Relaxed structures: R-3m NaErS2(0001) on Pmn21 AgCd2GaS4(010)

4 cells of NaErS2(0001) on 1 of AgCd2GaS4(010), with [1-100] along [001]; the film is strained by +3.9% and −2.5% in the plane and −0.3% along its normal. The learned potential PET-MAD placed the film on the substrate, for up to three pairs of terminations. DFT then relaxed up to 6 Å on each side of the interface, with the rest of the substrate held and the rest of the film rigid, and the same atoms of each slab alone.

The interface (8 Ag, 16 Cd, 12 Er, 8 Ga, 12 Na and 56 S atoms), relaxed in r2SCAN+rVV10:
112
Lattice="6.6091 0 0 0 8.1352 0 0 0 60.48" pbc="T T F"
S 6.037 2.192 7.392
S 6.035 5.959 7.403
Cd 3.757 2.042 8.168
Cd 3.752 6.091 8.176
S 2.34 4.066 8.446
Ga 0.026 4.073 8.472
Ag 6.53 0.011 8.597
S 2.523 0.002 8.906
S 5.902 4.068 10.694
Ag 3.346 4.065 10.806
Ga 3.315 0 11.045
S 5.591 0 11.027
S 2.567 1.896 12.024
Cd 0.03 2.056 12.032
Cd 0.03 6.079 12.032
S 2.567 6.239 12.024
Cd 3.335 2.011 14.447
Cd 3.335 6.124 14.447
S 5.872 2.171 14.455
S 5.872 5.964 14.455
Ga 0.011 4.068 15.476
S 2.287 4.068 15.464
Ag 0.008 0 15.578
S 2.542 0 15.762
S 5.847 4.068 17.619
Ag 3.312 4.068 17.803
Ga 3.316 0 17.904
S 5.591 0 17.917
S 2.567 1.896 18.926
Cd 0.03 2.056 18.934
Cd 0.03 6.079 18.934
S 2.567 6.239 18.926
Cd 3.335 2.011 21.349
Cd 3.335 6.124 21.349
S 5.872 2.171 21.357
S 5.872 5.964 21.357
Ga 0.011 4.068 22.379
S 2.287 4.068 22.366
Ag 0.008 0 22.48
S 2.542 0 22.664
S 5.847 4.068 24.521
Ag 3.312 4.068 24.705
Ga 3.316 0 24.807
S 5.591 0 24.819
S 2.567 1.896 25.829
Cd 0.03 2.056 25.836
Cd 0.03 6.079 25.836
S 2.567 6.239 25.829
Cd 3.408 2.014 28.208
Cd 3.408 6.116 28.207
S 5.914 2.18 28.306
S 5.913 5.953 28.306
S 2.276 4.065 29.082
Ga 0.024 4.067 29.383
Ag 0.035 8.133 29.431
S 2.584 8.133 29.419
Ag 3.385 4.071 31.285
Ga 3.349 8.134 31.528
S 6.01 4.067 31.616
S 5.718 8.134 31.801
S 2.784 1.911 32.615
S 2.784 6.224 32.618
Cd 0.315 1.982 32.928
Cd 0.314 6.151 32.932
Na 4.322 4.064 33.967
Na 4.366 0.002 34.176
S 5.706 2.05 35.447
S 5.706 6.084 35.447
S 2.308 4.067 35.648
S 2.295 0 35.712
Er 3.369 2.041 37.045
Er 0.123 4.067 37.048
Er 3.369 6.093 37.044
Er 0.119 0 37.072
S 4.493 0 38.528
S 4.496 4.068 38.525
S 1.157 2.041 38.551
S 1.157 6.094 38.551
Na 2.257 0 40.32
Na 5.561 2.034 40.32
Na 2.257 4.068 40.32
Na 5.561 6.102 40.32
S 0.081 0 42.094
S 3.385 2.034 42.094
S 0.081 4.068 42.094
S 3.385 6.102 42.094
Er 4.461 0 43.583
Er 1.157 2.034 43.583
Er 4.461 4.068 43.583
Er 1.157 6.102 43.583
S 2.23 0 45.07
S 5.535 2.034 45.07
S 2.23 4.068 45.07
S 5.535 6.101 45.07
Na 0.054 0 46.845
Na 3.358 2.034 46.845
Na 0.054 4.068 46.845
Na 3.358 6.102 46.845
S 4.435 0.001 48.627
S 1.164 2.034 48.62
S 4.435 4.069 48.627
S 1.164 6.102 48.62
Er 5.539 2.032 50.132
Er 5.539 6.1 50.132
Er 2.194 4.064 50.154
Er 2.194 8.131 50.154
S 6.594 0.001 51.642
S 6.594 4.068 51.642
S 3.286 2.034 51.691
S 3.286 6.101 51.691
Na 4.359 4.066 53.052
Na 4.359 8.134 53.052

The strained slab of R-3m NaErS2(0001) alone (12 Er, 12 Na and 24 S atoms), relaxed in r2SCAN+rVV10:
48
Lattice="6.6091 0 0 0 8.1352 0 0 0 32" pbc="T T F"
Na 4.566 0.002 6.591
Na 4.566 4.07 6.591
S 5.644 2.036 7.947
S 5.644 6.104 7.947
S 2.331 0.002 7.994
S 2.331 4.07 7.994
Er 0.125 0.002 9.459
Er 3.384 2.036 9.465
Er 0.125 4.07 9.459
Er 3.384 6.103 9.465
S 4.489 0.002 10.948
S 4.489 4.07 10.948
S 1.156 2.036 10.952
S 1.156 6.104 10.952
Na 2.255 0.003 12.735
Na 5.56 2.037 12.735
Na 2.255 4.071 12.735
Na 5.56 6.104 12.735
S 0.079 0.003 14.51
S 3.384 2.037 14.51
S 0.079 4.07 14.51
S 3.384 6.104 14.51
Er 4.46 0.003 15.998
Er 1.155 2.037 15.998
Er 4.46 4.07 15.998
Er 1.155 6.104 15.998
S 2.229 0.002 17.485
S 5.533 2.036 17.485
S 2.229 4.07 17.485
S 5.533 6.104 17.485
Na 0.052 0.003 19.26
Na 3.357 2.037 19.26
Na 0.052 4.071 19.26
Na 3.357 6.104 19.26
S 4.433 0.004 21.043
S 1.163 2.037 21.035
S 4.433 4.071 21.043
S 1.163 6.104 21.035
Er 5.537 2.034 22.547
Er 5.537 6.102 22.547
Er 2.192 4.066 22.569
Er 2.192 8.134 22.569
S 6.592 0.003 24.057
S 3.284 2.036 24.106
S 6.592 4.071 24.057
S 3.284 6.104 24.106
Na 4.358 0.001 25.467
Na 4.358 4.069 25.467
